Relaxed surfaces of Hf2ZrN4 (Cmcm)

Miller indices refer to the conventional cell with roughly a = 3.1 Å, b = 10.4 Å, c = 10.4 Å. A slab's termination, or an adsorbate's site, needn't be the most stable one. Unless it was free, the lattice is the bulk crystal's, which may come from another functional.

A (001) slab with O added as an adsorbate (16 Hf, 32 N, 1 O and 8 Zr atoms), relaxed in r2SCAN with the first 36 atoms held:
57
Lattice="6.2097 0 0 0 10.3618 0 0 0 25.4246" pbc="T T F"
N 1.552 0.184 6.212
N 4.657 0.184 6.212
Zr 0 9.352 6.673
Zr 3.105 9.352 6.673
N 1.552 7.771 7.442
N 4.657 7.771 7.442
N 0 2.797 7.723
N 3.105 2.797 7.723
Hf 1.552 1.531 7.858
Hf 4.657 1.531 7.858
Hf 0 6.56 8.308
Hf 3.105 6.56 8.308
N 0 10.231 8.646
N 3.105 10.231 8.646
N 1.552 5.239 9.05
N 4.657 5.239 9.05
Hf 0 3.72 9.555
Hf 3.105 3.72 9.555
Hf 1.552 9.132 9.631
Hf 4.657 9.132 9.631
N 0 7.602 10.053
N 3.105 7.602 10.053
N 1.552 2.303 10.154
N 4.657 2.303 10.154
Zr 1.552 6.386 11.397
Zr 4.657 6.386 11.397
N 1.552 10.084 11.402
N 4.657 10.084 11.402
Zr 0 1.206 11.528
Zr 3.105 1.206 11.528
N 0 4.903 11.523
N 3.105 4.903 11.523
N 0 7.483 12.77
N 3.105 7.483 12.77
N 1.552 2.421 12.872
N 4.657 2.421 12.872
Hf 3.105 3.949 13.312
Hf 0 3.965 13.304
Hf 1.551 8.894 13.372
Hf 4.659 8.894 13.372
N 0 0.062 13.885
N 3.105 0.062 13.891
N 1.555 5.049 14.29
N 4.655 5.051 14.287
Hf 1.554 1.38 14.607
Hf 4.656 1.381 14.607
Hf 3.105 6.689 15.023
Hf 0 6.691 15.071
N 1.549 7.959 15.188
N 4.661 7.96 15.188
N 3.105 2.611 15.435
N 0.001 2.623 15.507
Zr 1.548 4.119 16.317
Zr 4.66 4.119 16.319
N 6.209 5.311 16.74
N 3.104 5.539 16.735
O 3.105 4.531 17.752

A (001) slab with S added as an adsorbate (16 Hf, 32 N, 1 S and 8 Zr atoms), relaxed in r2SCAN with the first 36 atoms held:
57
Lattice="6.2097 0 0 0 10.3618 0 0 0 25.4246" pbc="T T F"
N 1.552 0.184 6.212
N 4.657 0.184 6.212
Zr 0 9.352 6.673
Zr 3.105 9.352 6.673
N 1.552 7.771 7.442
N 4.657 7.771 7.442
N 0 2.797 7.723
N 3.105 2.797 7.723
Hf 1.552 1.531 7.858
Hf 4.657 1.531 7.858
Hf 0 6.56 8.308
Hf 3.105 6.56 8.308
N 0 10.231 8.646
N 3.105 10.231 8.646
N 1.552 5.239 9.05
N 4.657 5.239 9.05
Hf 0 3.72 9.555
Hf 3.105 3.72 9.555
Hf 1.552 9.132 9.631
Hf 4.657 9.132 9.631
N 0 7.602 10.053
N 3.105 7.602 10.053
N 1.552 2.303 10.154
N 4.657 2.303 10.154
Zr 1.552 6.386 11.397
Zr 4.657 6.386 11.397
N 1.552 10.084 11.402
N 4.657 10.084 11.402
Zr 0 1.206 11.528
Zr 3.105 1.206 11.528
N 0 4.903 11.523
N 3.105 4.903 11.523
N 0 7.483 12.77
N 3.105 7.483 12.77
N 1.552 2.421 12.872
N 4.657 2.421 12.872
Hf 0 3.966 13.3
Hf 3.105 3.952 13.323
Hf 1.55 8.891 13.368
Hf 4.659 8.892 13.368
N 0 0.061 13.881
N 3.105 0.062 13.887
N 1.559 5.053 14.295
N 4.65 5.052 14.294
Hf 1.556 1.374 14.603
Hf 4.654 1.374 14.603
Hf 3.105 6.697 15.026
Hf 0 6.685 15.066
N 1.548 7.961 15.188
N 4.662 7.962 15.188
N 3.105 2.61 15.432
N 0 2.606 15.523
Zr 1.529 4.091 16.331
Zr 4.679 4.09 16.334
N 6.209 5.31 16.72
N 3.105 5.522 16.752
S 3.103 4.689 18.255

A (001) slab with S added as an adsorbate (16 Hf, 32 N, 1 S and 8 Zr atoms), relaxed in r2SCAN with the first 36 atoms held:
57
Lattice="6.2097 0 0 0 10.3618 0 0 0 25.4246" pbc="T T F"
N 1.552 0.184 6.212
N 4.657 0.184 6.212
Zr 0 9.352 6.673
Zr 3.105 9.352 6.673
N 1.552 7.771 7.442
N 4.657 7.771 7.442
N 0 2.797 7.723
N 3.105 2.797 7.723
Hf 1.552 1.531 7.858
Hf 4.657 1.531 7.858
Hf 0 6.56 8.308
Hf 3.105 6.56 8.308
N 0 10.231 8.646
N 3.105 10.231 8.646
N 1.552 5.239 9.05
N 4.657 5.239 9.05
Hf 0 3.72 9.555
Hf 3.105 3.72 9.555
Hf 1.552 9.132 9.631
Hf 4.657 9.132 9.631
N 0 7.602 10.053
N 3.105 7.602 10.053
N 1.552 2.303 10.154
N 4.657 2.303 10.154
Zr 1.552 6.386 11.397
Zr 4.657 6.386 11.397
N 1.552 10.084 11.402
N 4.657 10.084 11.402
Zr 0 1.206 11.528
Zr 3.105 1.206 11.528
N 0 4.903 11.523
N 3.105 4.903 11.523
N 0 7.483 12.77
N 3.105 7.483 12.77
N 1.552 2.421 12.872
N 4.657 2.421 12.872
Hf 0 3.963 13.307
Hf 3.105 3.951 13.321
Hf 1.547 8.885 13.357
Hf 4.663 8.885 13.357
N 0 0.065 13.883
N 3.105 0.071 13.875
N 1.555 5.071 14.28
N 4.655 5.071 14.28
Hf 1.582 1.348 14.614
Hf 4.627 1.348 14.614
Hf 0 6.713 15.063
Hf 3.105 6.713 15.053
N 1.554 7.984 15.189
N 4.656 7.984 15.189
N 0 2.732 15.313
N 3.105 2.618 15.437
Zr 1.556 4.192 16.32
Zr 4.654 4.192 16.32
N 0 5.397 16.72
N 3.105 5.384 16.729
S 0.001 1.939 16.923

A (001) slab with S added as an adsorbate (16 Hf, 32 N, 1 S and 8 Zr atoms), relaxed in r2SCAN with the first 36 atoms held:
57
Lattice="6.2097 0 0 0 10.3618 0 0 0 25.4246" pbc="T T F"
N 1.552 0.184 6.212
N 4.657 0.184 6.212
Zr 0 9.352 6.673
Zr 3.105 9.352 6.673
N 1.552 7.771 7.442
N 4.657 7.771 7.442
N 0 2.797 7.723
N 3.105 2.797 7.723
Hf 1.552 1.531 7.858
Hf 4.657 1.531 7.858
Hf 0 6.56 8.308
Hf 3.105 6.56 8.308
N 0 10.231 8.646
N 3.105 10.231 8.646
N 1.552 5.239 9.05
N 4.657 5.239 9.05
Hf 0 3.72 9.555
Hf 3.105 3.72 9.555
Hf 1.552 9.132 9.631
Hf 4.657 9.132 9.631
N 0 7.602 10.053
N 3.105 7.602 10.053
N 1.552 2.303 10.154
N 4.657 2.303 10.154
Zr 1.552 6.386 11.397
Zr 4.657 6.386 11.397
N 1.552 10.084 11.402
N 4.657 10.084 11.402
Zr 0 1.206 11.528
Zr 3.105 1.206 11.528
N 0 4.903 11.523
N 3.105 4.903 11.523
N 0 7.483 12.77
N 3.105 7.483 12.77
N 1.552 2.421 12.872
N 4.657 2.421 12.872
Hf 1.552 8.982 13.246
Hf 0.018 3.912 13.284
Hf 3.087 3.912 13.284
Hf 4.657 8.939 13.332
N 3.12 0.077 13.782
N 6.194 0.077 13.782
N 1.552 5.096 14.263
N 4.657 5.093 14.267
Hf 4.657 1.379 14.614
Hf 1.552 1.273 14.813
Hf 3.124 6.722 15.028
Hf 6.191 6.723 15.028
N 4.657 7.97 15.186
N 1.552 8.141 15.263
N 3.106 2.612 15.475
N 6.208 2.612 15.475
Zr 1.552 4.205 16.23
Zr 4.657 4.194 16.224
S 1.552 9.497 16.389
N 3.108 5.406 16.673
N 6.206 5.406 16.673

A (001) slab (16 Hf, 32 N and 8 Zr atoms), relaxed in HSE06+D4 with the first 36 atoms held:
56
Lattice="6.2097 0 0 0 10.3618 0 0 0 25.4246" pbc="T T F"
N 1.552 0.184 6.212
N 4.657 0.184 6.212
Zr 0 9.352 6.673
Zr 3.105 9.352 6.673
N 1.552 7.771 7.442
N 4.657 7.771 7.442
N 0 2.797 7.723
N 3.105 2.797 7.723
Hf 1.552 1.531 7.858
Hf 4.657 1.531 7.858
Hf 0 6.56 8.308
Hf 3.105 6.56 8.308
N 0 10.231 8.646
N 3.105 10.231 8.646
N 1.552 5.239 9.05
N 4.657 5.239 9.05
Hf 0 3.72 9.555
Hf 3.105 3.72 9.555
Hf 1.552 9.132 9.631
Hf 4.657 9.132 9.631
N 0 7.602 10.053
N 3.105 7.602 10.053
N 1.552 2.303 10.154
N 4.657 2.303 10.154
Zr 1.552 6.386 11.397
Zr 4.657 6.386 11.397
N 1.552 10.084 11.402
N 4.657 10.084 11.402
Zr 0 1.206 11.528
Zr 3.105 1.206 11.528
N 0 4.903 11.523
N 3.105 4.903 11.523
N 0 7.483 12.77
N 3.105 7.483 12.77
N 1.552 2.421 12.872
N 4.657 2.421 12.872
Hf 0 3.946 13.281
Hf 3.105 3.946 13.281
Hf 1.552 8.901 13.353
Hf 4.657 8.901 13.353
N 0 0.066 13.854
N 3.105 0.066 13.854
N 1.552 5.051 14.25
N 4.657 5.051 14.25
Hf 1.552 1.378 14.603
Hf 4.657 1.378 14.603
Hf 0 6.713 15.034
Hf 3.105 6.713 15.034
N 1.552 7.974 15.174
N 4.657 7.974 15.174
N 0 2.599 15.455
N 3.105 2.599 15.455
Zr 1.552 4.177 16.207
Zr 4.657 4.177 16.207
N 0 5.349 16.667
N 3.105 5.349 16.667

A (001) slab with O added as an adsorbate (16 Hf, 32 N, 1 O and 8 Zr atoms), relaxed in HSE06+D4 with the first 36 atoms held:
57
Lattice="6.2097 0 0 0 10.3618 0 0 0 25.4246" pbc="T T F"
N 1.552 0.184 6.212
N 4.657 0.184 6.212
Zr 0 9.352 6.673
Zr 3.105 9.352 6.673
N 1.552 7.771 7.442
N 4.657 7.771 7.442
N 0 2.797 7.723
N 3.105 2.797 7.723
Hf 1.552 1.531 7.858
Hf 4.657 1.531 7.858
Hf 0 6.56 8.308
Hf 3.105 6.56 8.308
N 0 10.231 8.646
N 3.105 10.231 8.646
N 1.552 5.239 9.05
N 4.657 5.239 9.05
Hf 0 3.72 9.555
Hf 3.105 3.72 9.555
Hf 1.552 9.132 9.631
Hf 4.657 9.132 9.631
N 0 7.602 10.053
N 3.105 7.602 10.053
N 1.552 2.303 10.154
N 4.657 2.303 10.154
Zr 1.552 6.386 11.397
Zr 4.657 6.386 11.397
N 1.552 10.084 11.402
N 4.657 10.084 11.402
Zr 0 1.206 11.528
Zr 3.105 1.206 11.528
N 0 4.903 11.523
N 3.105 4.903 11.523
N 0 7.483 12.77
N 3.105 7.483 12.77
N 1.552 2.421 12.872
N 4.657 2.421 12.872
Hf 3.105 3.944 13.301
Hf 0 3.959 13.292
Hf 1.55 8.898 13.352
Hf 4.659 8.898 13.352
N 0 0.072 13.862
N 3.105 0.073 13.865
N 1.555 5.054 14.259
N 4.655 5.054 14.259
Hf 1.555 1.38 14.592
Hf 4.655 1.38 14.592
Hf 0 6.696 15.032
Hf 3.105 6.695 14.986
N 1.549 7.959 15.159
N 4.66 7.959 15.159
N 3.105 2.621 15.403
N 0 2.634 15.473
Zr 1.547 4.13 16.271
Zr 4.662 4.13 16.271
N 0 5.3 16.691
N 3.105 5.52 16.681
O 3.105 4.523 17.688

A (001) slab with S added as an adsorbate (16 Hf, 32 N, 1 S and 8 Zr atoms), relaxed in HSE06+D4 with the first 36 atoms held:
57
Lattice="6.2097 0 0 0 10.3618 0 0 0 25.4246" pbc="T T F"
N 1.552 0.184 6.212
N 4.657 0.184 6.212
Zr 0 9.352 6.673
Zr 3.105 9.352 6.673
N 1.552 7.771 7.442
N 4.657 7.771 7.442
N 0 2.797 7.723
N 3.105 2.797 7.723
Hf 1.552 1.531 7.858
Hf 4.657 1.531 7.858
Hf 0 6.56 8.308
Hf 3.105 6.56 8.308
N 0 10.231 8.646
N 3.105 10.231 8.646
N 1.552 5.239 9.05
N 4.657 5.239 9.05
Hf 0 3.72 9.555
Hf 3.105 3.72 9.555
Hf 1.552 9.132 9.631
Hf 4.657 9.132 9.631
N 0 7.602 10.053
N 3.105 7.602 10.053
N 1.552 2.303 10.154
N 4.657 2.303 10.154
Zr 1.552 6.386 11.397
Zr 4.657 6.386 11.397
N 1.552 10.084 11.402
N 4.657 10.084 11.402
Zr 0 1.206 11.528
Zr 3.105 1.206 11.528
N 0 4.903 11.523
N 3.105 4.903 11.523
N 0 7.483 12.77
N 3.105 7.483 12.77
N 1.552 2.421 12.872
N 4.657 2.421 12.872
Hf 3.105 3.948 13.312
Hf 0 3.962 13.291
Hf 1.55 8.898 13.348
Hf 4.66 8.898 13.348
N 0 0.071 13.858
N 3.105 0.071 13.862
N 1.56 5.056 14.266
N 4.65 5.056 14.266
Hf 1.557 1.375 14.589
Hf 4.653 1.375 14.589
Hf 0 6.694 15.03
Hf 3.105 6.706 14.986
N 1.549 7.963 15.159
N 4.661 7.963 15.159
N 3.105 2.617 15.401
N 0 2.617 15.486
Zr 1.528 4.104 16.283
Zr 4.681 4.104 16.283
N 0 5.298 16.675
N 3.105 5.508 16.697
S 3.105 4.68 18.193
